Relaxed point defects in ScAlCO (P63mc)

Each is one defect in a periodic cell, named by the atoms that it adds and removes. Nearby atoms may have rearranged, and its site needn't be the most stable one. Unless it was free, the lattice is the bulk crystal's, which may come from another functional.

One interstitial Sc atom (Al18C18O18Sc19, charge +3), loosely relaxed in r2SCAN:
73
Lattice="9.7338 0 0 4.8669 8.4297 0 0 0 10.1772" pbc="T T T"
Sc 3.238 1.869 0
Sc 12.972 7.489 0.04
C 6.557 3.786 1.296
C 9.664 3.787 1.298
C 8.112 6.472 1.294
C 8.112 0.942 1.383
C 4.872 6.553 1.383
C 11.353 6.554 1.39
C 1.662 0.96 1.476
C 4.823 0.962 1.486
C 3.246 3.695 1.486
Al 5.087 2.938 2.077
Al 11.135 2.938 2.076
Al 8.108 8.17 2.072
Al 0.009 0.004 2.206
Al 6.479 0.006 2.208
Al 8.108 2.816 2.154
Al 3.245 5.608 2.21
Al 6.492 5.615 2.154
Al 9.73 5.617 2.154
Sc 3.253 1.874 3.199
O 4.889 2.82 3.915
O 11.331 2.811 3.914
O 8.097 8.404 3.911
O 8.112 2.827 3.955
O 6.506 5.611 3.955
O 9.715 5.61 3.956
O 12.978 5.625 4.005
O 11.363 8.429 4.004
O 14.597 8.427 4.001
Sc 8.119 0.944 5.042
Sc 4.874 6.561 5.042
Sc 11.361 6.564 5.039
Sc 6.517 3.767 5.07
Sc 9.713 3.77 5.068
Sc 8.12 6.537 5.067
Sc 1.517 0.881 5.245
Sc 4.986 0.887 5.244
Sc 3.256 3.878 5.244
C 3.242 1.868 6.427
C 6.495 1.868 6.496
C 9.726 1.868 6.497
C 4.868 4.688 6.495
C 8.106 4.678 6.472
C 11.353 4.686 6.489
C 6.482 7.487 6.495
C 9.736 7.489 6.491
C 12.978 7.491 6.477
Al 4.874 2.815 7.293
Al 8.114 2.803 7.268
Al 11.35 2.815 7.292
Al 6.484 5.625 7.267
Al 9.736 5.622 7.26
Al 12.975 5.668 7.304
Al 8.111 8.422 7.294
Al 11.398 8.401 7.306
Al 14.559 8.405 7.305
O 6.466 5.629 9.05
O 9.755 5.63 9.044
O 3.248 0.018 9.081
O 1.64 2.805 9.079
O 4.849 2.801 9.08
O 8.11 2.785 9.051
O 12.975 5.622 9.086
O 11.357 8.427 9.087
O 14.596 8.427 9.086
Sc 6.513 1.86 10.096
Sc 9.702 1.856 10.103
Sc 4.867 4.711 10.095
Sc 8.107 4.677 10.073
Sc 11.344 4.712 10.097
Sc 6.459 7.47 10.1
Sc 9.751 7.464 10.096

One interstitial Sc atom (Al18C18O18Sc19, charge +2, atomic moments summing to 0.7 μB), loosely relaxed in r2SCAN:
73
Lattice="9.7338 0 0 4.8669 8.4297 0 0 0 10.1772" pbc="T T T"
Sc 3.238 1.871 0.008
Sc 12.974 7.484 0.034
C 6.559 3.789 1.291
C 9.665 3.791 1.291
C 8.112 6.486 1.301
C 8.112 0.94 1.379
C 4.872 6.551 1.379
C 11.354 6.552 1.384
C 1.652 0.96 1.467
C 4.835 0.961 1.477
C 3.247 3.691 1.494
Al 5.099 2.931 2.086
Al 11.123 2.93 2.086
Al 8.109 8.191 2.086
Al 0.007 0.003 2.203
Al 6.482 0.004 2.205
Al 8.111 2.816 2.152
Al 3.246 5.605 2.204
Al 6.495 5.618 2.155
Al 9.729 5.62 2.154
Sc 3.247 1.888 3.21
O 4.935 2.819 3.92
O 8.113 2.818 3.945
O 11.285 2.807 3.919
O 6.508 5.613 3.95
O 9.712 5.609 3.95
O 8.099 8.405 3.924
O 12.979 5.628 3.993
O 4.86 8.419 3.994
O 11.365 8.417 3.998
Sc 8.118 0.948 5.046
Sc 6.511 3.766 5.078
Sc 9.724 3.768 5.072
Sc 8.119 6.536 5.082
Sc 4.871 6.554 5.058
Sc 11.365 6.552 5.059
Sc 1.517 0.885 5.24
Sc 4.983 0.887 5.235
Sc 3.251 3.839 5.18
C 3.241 1.87 6.443
C 6.495 1.868 6.502
C 9.724 1.867 6.503
C 4.869 4.693 6.506
C 8.109 4.692 6.492
C 11.351 4.693 6.502
C 6.482 7.49 6.501
C 9.737 7.492 6.496
C 12.977 7.488 6.485
Al 4.868 2.821 7.287
Al 8.112 2.811 7.265
Al 11.353 2.822 7.286
Al 6.482 5.62 7.267
Al 9.741 5.62 7.261
Al 12.976 5.643 7.289
Al 8.112 8.425 7.292
Al 11.396 8.402 7.3
Al 14.559 8.404 7.299
O 9.757 5.639 9.049
O 3.248 0.023 9.083
O 1.641 2.804 9.079
O 4.848 2.801 9.08
O 8.108 2.788 9.05
O 6.465 5.636 9.054
O 12.975 5.623 9.081
O 11.36 8.425 9.083
O 14.596 8.426 9.081
Sc 6.51 1.855 10.094
Sc 9.703 1.854 10.099
Sc 4.865 4.708 10.089
Sc 8.107 4.684 10.071
Sc 11.344 4.709 10.091
Sc 6.46 7.475 10.104
Sc 9.75 7.473 10.102

One interstitial Al atom (Al19C18O18Sc18, charge +3), relaxed in r2SCAN:
73
Lattice="9.7338 0 0 4.8669 8.4297 0 0 0 10.1772" pbc="T T T"
Sc 3.239 1.87 0.022
Sc 12.973 7.491 0.075
C 8.113 0.942 1.429
C 6.557 3.786 1.371
C 9.668 3.789 1.37
C 8.115 6.478 1.369
C 4.872 6.556 1.428
C 11.354 6.556 1.431
C 1.677 0.969 1.521
C 4.809 0.973 1.533
C 3.247 3.679 1.533
Al 5.069 2.93 2.121
Al 11.156 2.932 2.12
Al 8.113 8.194 2.119
Al 8.112 2.811 2.213
Al 6.489 5.621 2.213
Al 9.736 5.622 2.214
Al 0.013 0.008 2.253
Al 6.476 0.009 2.254
Al 3.245 5.606 2.253
Al 3.247 1.873 3.096
O 3.243 0.205 3.916
O 1.802 2.704 3.916
O 4.687 2.705 3.918
O 0.01 0.007 4.044
O 6.483 0.006 4.046
O 8.115 2.821 4.01
O 3.246 5.612 4.045
O 6.5 5.619 4.009
O 9.724 5.616 4.011
Sc 8.119 0.939 5.091
Sc 6.518 3.768 5.126
Sc 9.725 3.765 5.122
Sc 4.869 6.568 5.091
Sc 8.119 6.551 5.12
Sc 11.369 6.568 5.088
Sc 1.569 0.912 5.261
Sc 4.935 0.914 5.259
Sc 3.253 3.822 5.256
C 6.49 1.878 6.525
C 9.732 1.877 6.526
C 4.872 4.681 6.524
C 8.111 4.682 6.486
C 11.352 4.68 6.523
C 6.491 7.49 6.525
C 9.73 7.49 6.523
C 12.978 7.493 6.527
C 3.243 1.872 6.553
Al 4.872 2.814 7.347
Al 8.114 2.804 7.305
Al 11.353 2.815 7.347
Al 6.486 5.626 7.303
Al 9.741 5.626 7.301
Al 12.979 5.655 7.335
Al 8.113 8.427 7.346
Al 11.386 8.414 7.336
Al 14.573 8.414 7.337
O 0.005 0.004 9.126
O 6.485 0.003 9.126
O 4.869 2.812 9.136
O 8.11 2.796 9.093
O 11.356 2.814 9.135
O 3.244 5.616 9.125
O 6.477 5.626 9.092
O 9.748 5.629 9.091
O 8.114 8.429 9.135
Sc 6.513 1.86 10.148
Sc 4.867 4.71 10.145
Sc 8.107 4.679 10.138
Sc 11.347 4.709 10.144
Sc 9.751 7.472 10.146
Sc 9.704 1.858 10.155
Sc 6.462 7.473 10.153

O in place of one Sc atom (Al18C18O19Sc17, charge +1), loosely relaxed in r2SCAN:
72
Lattice="9.7338 0 0 4.8669 8.4297 0 0 0 10.1772" pbc="T T T"
O 9.732 3.425 0.496
C 4.866 0.924 1.396
C 3.222 3.746 1.417
C 6.515 3.747 1.414
C 4.87 6.541 1.398
C 8.114 6.541 1.398
C 11.353 6.537 1.406
C 1.645 0.907 1.463
C 8.087 0.904 1.467
C 9.74 2.706 1.52
Al 4.868 2.793 2.187
Al 6.498 5.617 2.203
Al 12.973 5.617 2.204
Al 4.868 8.412 2.203
Al 8.15 8.422 2.219
Al 11.315 8.419 2.217
Al 1.916 2.612 2.339
Al 7.823 2.61 2.335
Al 9.731 6.015 2.296
O 1.646 2.804 4.047
O 4.867 2.802 3.977
O 8.089 2.805 4.044
O 3.244 5.608 3.991
O 6.492 5.608 3.991
O 9.729 5.571 3.971
O 4.867 8.422 3.994
O 8.134 8.396 3.999
O 11.33 8.395 3.997
Sc 1.63 0.913 5.112
Sc 4.874 0.937 5.095
Sc 8.115 0.915 5.11
Sc 9.739 3.735 5.123
Sc 3.266 3.751 5.118
Sc 6.481 3.751 5.118
Sc 8.102 6.544 5.11
Sc 11.377 6.545 5.109
Sc 4.872 6.562 5.061
C 3.251 1.849 6.473
C 6.48 1.85 6.472
C 9.731 1.861 6.502
C 4.865 4.672 6.508
C 8.106 4.68 6.491
C 11.355 4.68 6.486
C 6.492 7.477 6.472
C 9.732 7.476 6.506
C 12.974 7.479 6.471
Al 1.633 2.794 7.283
Al 4.867 2.789 7.298
Al 8.1 2.792 7.284
Al 3.254 5.621 7.281
Al 6.477 5.622 7.285
Al 9.733 5.611 7.276
Al 4.868 8.42 7.293
Al 8.11 8.419 7.279
Al 11.356 8.42 7.276
O 1.902 2.941 9.002
O 7.83 2.93 9.002
O 4.866 8.227 9.035
O 4.868 2.797 9.094
O 6.473 5.635 9.086
O 9.735 5.613 9.079
O 12.987 5.638 9.084
O 8.099 8.418 9.077
O 11.368 8.415 9.075
Sc 8.034 4.665 10.002
Sc 11.427 4.668 10.015
Sc 3.196 1.87 10.09
Sc 6.525 1.864 10.091
Sc 9.728 7.502 10.088
Sc 6.416 7.554 10.138
Sc 13.048 7.555 10.125
Sc 4.858 4.685 10.154

O in place of one Sc atom (Al18C18O19Sc17, charge -1, atomic moments summing to 1.3 μB), loosely relaxed in r2SCAN:
72
Lattice="9.7338 0 0 4.8669 8.4297 0 0 0 10.1772" pbc="T T T"
O 8.34 1.059 0.362
C 4.914 0.941 1.412
C 3.252 3.744 1.407
C 6.506 3.734 1.408
C 4.871 6.566 1.409
C 8.141 6.567 1.421
C 11.394 6.586 1.411
C 1.71 0.901 1.499
C 9.753 3.829 1.499
C 8.156 0.956 1.693
Al 4.874 2.809 2.193
Al 11.299 2.771 2.175
Al 3.255 5.616 2.195
Al 6.521 5.632 2.186
Al 9.744 5.661 2.218
Al 8.157 8.406 2.224
Al 8.172 2.988 2.26
Al 5.056 8.383 2.261
Al 11.256 8.365 2.265
O 6.508 0.003 4.02
O 1.633 2.809 3.992
O 4.882 2.81 3.988
O 8.117 2.817 4.026
O 3.259 5.62 3.99
O 6.497 5.615 3.98
O 9.761 5.665 4.008
O 4.881 8.42 4.027
O 8.17 8.42 4.013
Sc 1.662 0.946 5.077
Sc 8.132 0.945 5.122
Sc 4.885 0.95 5.098
Sc 3.251 3.744 5.056
Sc 6.505 3.757 5.093
Sc 9.765 3.77 5.075
Sc 4.89 6.558 5.094
Sc 8.136 6.564 5.083
Sc 11.379 6.558 5.098
C 8.128 4.696 6.449
C 6.518 7.489 6.45
C 3.257 1.867 6.465
C 6.493 1.864 6.475
C 9.743 1.871 6.503
C 4.883 4.684 6.497
C 11.368 4.683 6.463
C 9.743 7.49 6.5
C 12.981 7.486 6.475
Al 3.256 0.001 7.284
Al 1.635 2.81 7.291
Al 4.868 2.812 7.28
Al 8.119 2.831 7.278
Al 3.254 5.607 7.281
Al 6.515 5.628 7.302
Al 9.748 5.616 7.28
Al 4.896 8.414 7.276
Al 11.357 8.422 7.281
O 1.817 2.917 9.025
O 7.829 3.033 8.974
O 4.926 8.061 8.973
O 3.253 0.013 9.076
O 4.845 2.802 9.069
O 3.235 5.591 9.069
O 6.519 5.629 9.091
O 9.756 5.608 9.072
O 11.316 8.398 9.061
Sc 6.479 1.937 10.046
Sc 13.036 7.437 10.043
Sc 8.157 4.64 10.149
Sc 6.479 7.54 10.15
Sc 3.143 1.887 10.171
Sc 11.321 4.579 10.175
Sc 4.871 4.677 10.15
Sc 9.735 7.483 10.16

O in place of one Sc atom (Al18C18O19Sc17, charge -3), loosely relaxed in r2SCAN:
72
Lattice="9.7338 0 0 4.8669 8.4297 0 0 0 10.1772" pbc="T T T"
Sc 6.551 1.881 0.021
Sc 8.134 4.613 0.027
Sc 11.307 4.639 0.017
Sc 9.725 7.494 0.029
Sc 13 7.56 0.018
O 1.256 1.092 0.249
C 4.851 0.932 1.419
C 3.226 3.766 1.433
C 6.479 3.755 1.417
C 4.855 6.582 1.436
C 8.108 6.573 1.418
C 11.332 6.575 1.435
C 8.036 0.905 1.51
C 9.72 3.834 1.511
C 1.634 0.954 1.688
Al 6.453 0.004 2.215
Al 9.66 0.062 2.219
Al 4.851 2.807 2.183
Al 8.185 2.766 2.153
Al 11.276 2.876 2.231
Al 6.481 5.636 2.183
Al 12.957 5.644 2.187
Al 9.715 5.653 2.214
Al 8.151 8.403 2.215
O 3.221 0.015 4.004
O 6.424 0 4.016
O 9.703 0.002 4.03
O 4.85 2.823 3.992
O 8.093 2.821 3.991
O 11.346 2.839 4.037
O 6.472 5.625 3.99
O 12.965 5.629 3.99
O 9.702 5.675 4.016
Sc 1.608 0.956 5.093
Sc 4.851 0.962 5.087
Sc 8.08 0.952 5.054
Sc 3.232 3.771 5.081
Sc 6.49 3.758 5.07
Sc 9.713 3.781 5.061
Sc 4.851 6.576 5.073
Sc 8.091 6.576 5.085
Sc 11.34 6.575 5.077
C 11.329 4.712 6.436
C 12.938 7.501 6.427
C 3.229 1.873 6.458
C 6.463 1.879 6.463
C 9.714 1.881 6.511
C 4.845 4.694 6.506
C 8.091 4.698 6.462
C 6.482 7.5 6.455
C 9.715 7.503 6.494
Al 3.235 0.006 7.29
Al 6.476 0.012 7.286
Al 4.845 2.815 7.308
Al 8.089 2.822 7.3
Al 11.348 2.847 7.277
Al 6.474 5.635 7.304
Al 9.716 5.628 7.286
Al 12.948 5.644 7.307
Al 14.567 8.415 7.268
O 1.941 3.094 8.949
O 4.776 7.973 8.928
O 7.889 2.934 9.025
O 6.489 0.016 9.069
O 4.851 2.795 9.087
O 6.497 5.626 9.082
O 9.721 5.613 9.067
O 12.931 5.642 9.087
O 8.157 8.406 9.062
Sc 4.831 4.681 10.143
Sc 6.415 7.539 10.149
Sc 3.119 1.885 10.168

O in place of one Sc atom (Al18C18O19Sc17, charge -5), loosely relaxed in r2SCAN:
72
Lattice="9.7338 0 0 4.8669 8.4297 0 0 0 10.1772" pbc="T T T"
Sc 6.533 1.88 0.047
Sc 4.818 4.701 0.005
Sc 8.123 4.635 0.058
Sc 11.301 4.688 0.117
Sc 12.943 7.528 0.118
Sc 9.743 7.479 0.153
C 6.464 3.764 1.425
C 1.656 0.913 1.475
C 4.851 0.938 1.468
C 8.024 0.919 1.542
C 3.221 3.759 1.454
C 9.705 3.828 1.532
C 4.847 6.574 1.457
C 8.102 6.568 1.47
C 11.333 6.571 1.537
Al 3.227 0.01 2.21
Al 9.717 0.093 2.152
Al 4.821 2.802 2.194
Al 8.161 2.779 2.185
Al 11.274 2.777 2.157
Al 12.97 5.627 2.248
Al 6.471 5.666 2.197
Al 6.452 0.026 2.285
Al 9.695 5.636 2.282
O 9.717 0.016 3.995
O 4.855 2.835 4.006
O 8.068 2.836 4.011
O 11.335 2.82 3.997
O 6.46 5.616 4.006
O 12.969 5.621 4.037
O 8.116 8.428 4.023
O 6.427 0.009 4.07
O 9.698 5.662 4.064
Sc 1.616 0.95 5.014
Sc 8.106 0.939 5.13
Sc 3.2 3.761 5.141
Sc 6.478 3.767 5.064
Sc 9.737 3.767 5.136
Sc 4.84 6.608 5.143
Sc 11.338 6.576 5.134
Sc 4.837 0.951 5.15
Sc 8.1 6.593 5.157
C 3.25 1.898 6.427
C 9.669 1.909 6.45
C 6.469 7.465 6.421
C 6.458 1.88 6.504
C 4.834 4.7 6.546
C 8.085 4.701 6.505
C 11.323 4.694 6.48
C 9.695 7.512 6.535
C 12.946 7.51 6.475
Al 6.469 0.002 7.337
Al 4.847 2.825 7.312
Al 8.069 2.833 7.315
Al 6.465 5.629 7.315
Al 9.721 5.636 7.335
Al 0.147 0.116 7.421
Al 3.082 0.096 7.406
Al 1.595 2.628 7.418
Al 12.933 5.648 7.358
O 1.618 0.92 8.395
O 7.893 2.934 9.046
O 1.932 3.25 9.015
O 4.624 7.933 9.01
O 6.496 0.012 9.122
O 4.836 2.792 9.094
O 9.724 5.612 9.119
O 6.49 5.661 9.094
O 12.915 5.652 9.139
O 8.394 8.291 9.133
Sc 3.037 1.848 10.026
Sc 6.395 7.68 10.036

O in place of one Sc atom (Al18C18O19Sc17, charge -2, atomic moments summing to 0.6 μB), loosely relaxed in r2SCAN:
72
Lattice="9.7338 0 0 4.8669 8.4297 0 0 0 10.1772" pbc="T T T"
Sc 8.139 4.618 0.017
Sc 11.299 4.628 0.009
Sc 9.717 7.48 0.007
O 1.359 1.149 0.283
C 4.816 0.94 1.425
C 3.216 3.74 1.425
C 6.477 3.75 1.411
C 4.845 6.563 1.435
C 8.102 6.569 1.411
C 11.326 6.57 1.431
C 8.021 0.907 1.51
C 9.711 3.829 1.499
C 1.594 0.939 1.677
Al 4.845 2.813 2.188
Al 8.168 2.777 2.169
Al 11.254 2.88 2.235
Al 6.479 5.622 2.189
Al 9.708 5.647 2.216
Al 12.939 5.626 2.192
Al 8.143 8.36 2.239
Al 11.299 8.413 2.224
Al 14.451 8.415 2.249
O 3.211 0.007 4.013
O 4.849 2.823 3.989
O 8.091 2.818 3.996
O 11.34 2.833 4.033
O 6.47 5.627 3.989
O 12.965 5.626 3.99
O 9.697 5.672 4.013
O 11.291 8.429 4.016
O 14.581 8.428 4.03
Sc 1.606 0.957 5.11
Sc 4.85 0.963 5.088
Sc 8.081 0.952 5.072
Sc 3.232 3.768 5.075
Sc 6.486 3.76 5.067
Sc 9.714 3.782 5.063
Sc 4.852 6.569 5.093
Sc 8.089 6.568 5.094
Sc 11.338 6.572 5.079
C 11.328 4.711 6.433
C 12.941 7.499 6.444
C 3.232 1.872 6.461
C 6.47 1.879 6.462
C 9.714 1.882 6.511
C 4.844 4.697 6.507
C 8.089 4.695 6.466
C 6.479 7.501 6.47
C 9.714 7.501 6.493
Al 3.237 0.004 7.289
Al 6.472 0.011 7.284
Al 4.854 2.82 7.285
Al 8.094 2.823 7.302
Al 11.348 2.849 7.267
Al 6.476 5.635 7.304
Al 9.716 5.626 7.281
Al 12.942 5.635 7.307
Al 14.568 8.422 7.285
O 1.968 3.103 8.934
O 7.903 2.931 9.031
O 4.785 8.047 8.972
O 6.479 0.019 9.073
O 4.886 2.811 9.07
O 6.493 5.639 9.088
O 9.721 5.614 9.067
O 12.938 5.651 9.093
O 8.165 8.412 9.064
Sc 3.222 1.944 10.077
Sc 4.854 4.708 10.133
Sc 6.571 1.895 10.173
Sc 12.979 7.546 10.163
Sc 6.422 7.56 10.151

O in place of one Sc atom (Al18C18O19Sc17, charge -4, atomic moments summing to 0.6 μB), loosely relaxed in r2SCAN:
72
Lattice="9.7338 0 0 4.8669 8.4297 0 0 0 10.1772" pbc="T T T"
Sc 6.526 1.892 0.01
Sc 8.122 4.642 0.027
Sc 11.31 4.684 0.098
Sc 9.75 7.471 0.122
Sc 12.949 7.515 0.09
C 6.462 3.764 1.42
C 1.656 0.919 1.475
C 4.853 0.945 1.475
C 8.035 0.93 1.526
C 3.223 3.757 1.452
C 9.705 3.826 1.525
C 4.847 6.572 1.456
C 8.105 6.571 1.462
C 11.343 6.569 1.543
Al 9.717 0.057 2.18
Al 4.815 2.807 2.208
Al 8.133 2.799 2.204
Al 11.27 2.78 2.163
Al 6.468 5.659 2.203
Al 8.085 8.417 2.226
Al 6.434 0.008 2.293
Al 9.675 5.634 2.289
Al 12.972 5.613 2.259
O 9.712 0.015 4.003
O 4.855 2.836 4.011
O 8.064 2.833 4.015
O 11.331 2.819 3.994
O 6.461 5.614 4.006
O 12.972 5.621 4.041
O 8.113 8.427 4.026
O 6.439 0.013 4.064
O 9.696 5.661 4.063
Sc 1.613 0.953 5.024
Sc 8.105 0.941 5.147
Sc 3.197 3.763 5.143
Sc 6.477 3.767 5.075
Sc 9.737 3.769 5.141
Sc 11.34 6.574 5.138
Sc 4.84 0.949 5.153
Sc 4.84 6.606 5.151
Sc 8.1 6.591 5.162
C 3.251 1.898 6.429
C 9.669 1.91 6.449
C 6.469 7.469 6.428
C 6.458 1.881 6.515
C 8.084 4.701 6.515
C 11.322 4.693 6.483
C 9.697 7.51 6.538
C 12.947 7.51 6.482
C 4.833 4.7 6.554
Al 6.468 0.001 7.335
Al 4.845 2.825 7.31
Al 8.073 2.832 7.315
Al 6.465 5.633 7.314
Al 9.722 5.635 7.331
Al 0.144 0.121 7.417
Al 3.089 0.096 7.4
Al 1.592 2.631 7.411
Al 12.932 5.647 7.355
O 1.622 0.924 8.401
O 1.939 3.252 9.01
O 4.628 7.942 9.011
O 6.492 0.008 9.126
O 4.835 2.793 9.098
O 7.904 2.927 9.054
O 9.731 5.616 9.123
O 6.493 5.667 9.1
O 12.915 5.654 9.143
O 8.396 8.299 9.136
Sc 3.037 1.856 10
Sc 6.405 7.689 10.002
Sc 4.823 4.706 10.162

O in place of one Al atom (Al17C18O19Sc18, charge -3), loosely relaxed in r2SCAN:
72
Lattice="9.7338 0 0 4.8669 8.4297 0 0 0 10.1772" pbc="T T T"
Sc 8.078 4.667 0.048
Sc 11.358 4.68 0.007
Sc 9.729 7.495 0.008
Sc 9.727 1.79 0.153
Sc 6.41 7.528 0.159
Sc 13.06 7.54 0.2
C 7.881 1.019 1.323
C 4.827 6.315 1.323
C 4.85 0.933 1.417
C 1.802 1.038 1.399
C 3.233 3.734 1.415
C 6.495 3.751 1.395
O 0.589 0.35 1.524
C 9.725 3.727 1.467
C 11.336 6.544 1.451
C 8.091 6.556 1.47
Al 6.475 0.028 2.199
Al 4.872 2.813 2.178
Al 8.058 2.766 2.197
Al 1.66 2.875 2.223
Al 3.263 5.594 2.197
Al 6.425 5.595 2.2
Al 9.721 5.612 2.22
Al 8.187 8.428 2.225
O 4.864 2.809 3.993
O 8.085 2.818 4.002
O 11.357 2.821 4.014
O 6.482 5.591 4.005
O 9.722 5.612 4.017
O 12.958 5.591 4.005
O 8.122 8.425 4.016
O 11.321 8.424 4.008
O 0.007 0.004 4.205
Sc 1.585 0.918 5.049
Sc 8.152 0.914 5.017
Sc 4.865 6.606 5.019
Sc 4.868 0.942 5.11
Sc 3.245 3.749 5.11
Sc 6.485 3.745 5.115
Sc 9.724 3.741 5.091
Sc 8.102 6.555 5.091
Sc 11.356 6.558 5.085
C 3.235 1.866 6.502
C 6.477 1.867 6.517
C 9.725 1.88 6.502
C 4.857 4.675 6.515
C 8.102 4.675 6.493
C 11.344 4.679 6.489
C 6.493 7.481 6.502
C 9.726 7.483 6.489
C 12.963 7.485 6.491
Al 4.849 2.8 7.295
Al 8.116 2.796 7.302
Al 11.34 2.801 7.301
Al 6.48 5.63 7.301
Al 9.725 5.615 7.299
Al 12.969 5.632 7.298
Al 8.097 8.42 7.302
Al 11.362 8.417 7.302
Al 14.593 8.425 7.297
O 0.005 0.002 9.078
O 4.814 2.779 9.057
O 8.128 2.83 9.082
O 11.34 2.842 9.073
O 6.515 5.621 9.08
O 9.725 5.615 9.086
O 12.931 5.622 9.072
O 8.129 8.399 9.075
O 11.335 8.387 9.076
Sc 6.495 1.86 10.124
Sc 4.855 4.699 10.126
Sc 3.237 1.869 10.169

O in place of one Al atom (Al17C18O19Sc18, charge -2, atomic moments summing to 0.7 μB), loosely relaxed in r2SCAN:
72
Lattice="9.7338 0 0 4.8669 8.4297 0 0 0 10.1772" pbc="T T T"
Sc 11.356 4.681 -0.001
Sc 9.724 7.51 0.025
Sc 9.752 1.809 0.126
Sc 6.422 7.534 0.119
Sc 13.027 7.522 0.112
C 1.789 1.069 1.319
C 7.939 1.057 1.335
C 4.871 0.937 1.398
C 6.49 3.747 1.395
C 3.25 3.756 1.403
C 9.738 3.763 1.434
C 4.851 6.365 1.393
C 8.099 6.569 1.454
C 11.362 6.567 1.453
O 4.862 7.75 1.528
Al 3.236 0.05 2.201
Al 6.475 0.035 2.208
Al 1.645 2.806 2.197
Al 4.863 2.802 2.184
Al 8.105 2.819 2.203
Al 12.93 5.547 2.226
Al 6.531 5.551 2.222
Al 9.729 5.629 2.218
O 3.257 0.015 4
O 6.472 0.014 4.004
O 4.867 2.81 3.991
O 8.101 2.829 3.997
O 11.364 2.83 3.997
O 6.499 5.602 4.005
O 9.73 5.624 4.01
O 12.962 5.605 4.01
O 14.594 8.425 4.202
Sc 1.579 0.922 5.022
Sc 8.157 0.924 5.035
Sc 4.869 6.604 5.048
Sc 4.87 0.95 5.109
Sc 3.248 3.751 5.11
Sc 6.494 3.751 5.117
Sc 9.738 3.752 5.091
Sc 8.113 6.572 5.094
Sc 11.36 6.571 5.095
C 3.244 1.877 6.518
C 6.485 1.877 6.519
C 9.73 1.885 6.501
C 4.866 4.683 6.501
C 8.111 4.684 6.493
C 11.349 4.685 6.489
C 6.496 7.489 6.5
C 9.73 7.496 6.492
C 12.967 7.49 6.5
Al 3.228 -0.001 7.297
Al 9.733 0.005 7.292
Al 4.864 2.819 7.29
Al 8.123 2.804 7.297
Al 11.342 2.806 7.29
Al 6.486 5.633 7.296
Al 9.732 5.625 7.293
Al 12.977 5.631 7.29
Al 11.365 8.428 7.299
O 4.871 2.842 9.062
O 8.132 2.832 9.082
O 11.332 2.843 9.073
O 6.515 5.616 9.074
O 9.735 5.631 9.085
O 12.949 5.614 9.068
O 8.114 8.403 9.083
O 11.345 8.403 9.084
O 14.595 8.425 9.078
Sc 3.228 1.876 10.111
Sc 6.487 1.878 10.115
Sc 4.856 4.696 10.155
Sc 8.103 4.684 10.167

C in place of one O atom (Al18C19O17Sc18, charge -1, atomic moments summing to 0.6 μB), loosely relaxed in r2SCAN:
72
Lattice="9.7338 0 0 4.8669 8.4297 0 0 0 10.1772" pbc="T T T"
Sc 8.105 4.677 0.008
Sc 11.35 4.676 0.005
Sc 9.727 7.486 0.005
C 1.638 0.944 1.372
C 4.868 0.937 1.402
C 8.095 0.947 1.357
C 3.247 3.747 1.402
C 6.492 3.748 1.397
C 9.736 3.745 1.413
C 4.869 6.534 1.354
C 8.111 6.558 1.413
C 11.362 6.558 1.413
Al 6.491 0.003 2.202
Al 1.622 2.809 2.205
Al 4.87 2.812 2.199
Al 8.111 2.807 2.203
Al 3.25 5.619 2.203
Al 6.486 5.62 2.204
Al 9.735 5.62 2.211
Al 8.111 8.429 2.208
Al 14.595 8.424 2.159
O 3.281 0.008 3.996
O 6.47 0.007 3.993
O 1.65 2.84 3.993
O 4.869 2.811 3.993
O 8.087 2.849 3.99
O 3.241 5.598 3.993
O 6.509 5.581 3.991
O 9.736 5.62 3.999
C 0.018 0.015 4.05
Sc 1.604 0.933 5.068
Sc 4.871 0.946 5.1
Sc 8.122 0.952 5.069
Sc 3.251 3.747 5.101
Sc 9.739 3.742 5.093
Sc 6.496 3.75 5.112
Sc 4.881 6.556 5.069
Sc 8.109 6.567 5.095
Sc 11.367 6.566 5.096
C 3.25 1.873 6.52
C 6.482 1.876 6.523
C 9.735 1.899 6.543
C 4.87 4.673 6.524
C 8.111 4.681 6.498
C 11.358 4.684 6.495
C 6.514 7.481 6.539
C 9.737 7.491 6.496
C 12.965 7.485 6.513
Al 0.008 0.004 7.269
Al 6.494 0.003 7.293
Al 4.874 2.815 7.299
Al 8.119 2.814 7.301
Al 11.357 2.815 7.298
Al 3.25 5.622 7.292
Al 6.496 5.624 7.3
Al 9.736 5.62 7.289
Al 8.116 8.429 7.299
O 3.264 0 9.092
O 1.633 2.825 9.09
O 4.863 2.805 9.084
O 8.104 2.827 9.092
O 6.501 5.603 9.091
O 9.736 5.619 9.085
O 12.967 5.609 9.084
O 4.866 8.428 9.077
O 11.342 8.424 9.086
Sc 3.242 1.871 10.174
Sc 6.478 1.873 10.168
Sc 9.724 1.865 10.163
Sc 4.859 4.672 10.166
Sc 6.479 7.483 10.161
Sc 12.972 7.486 10.158
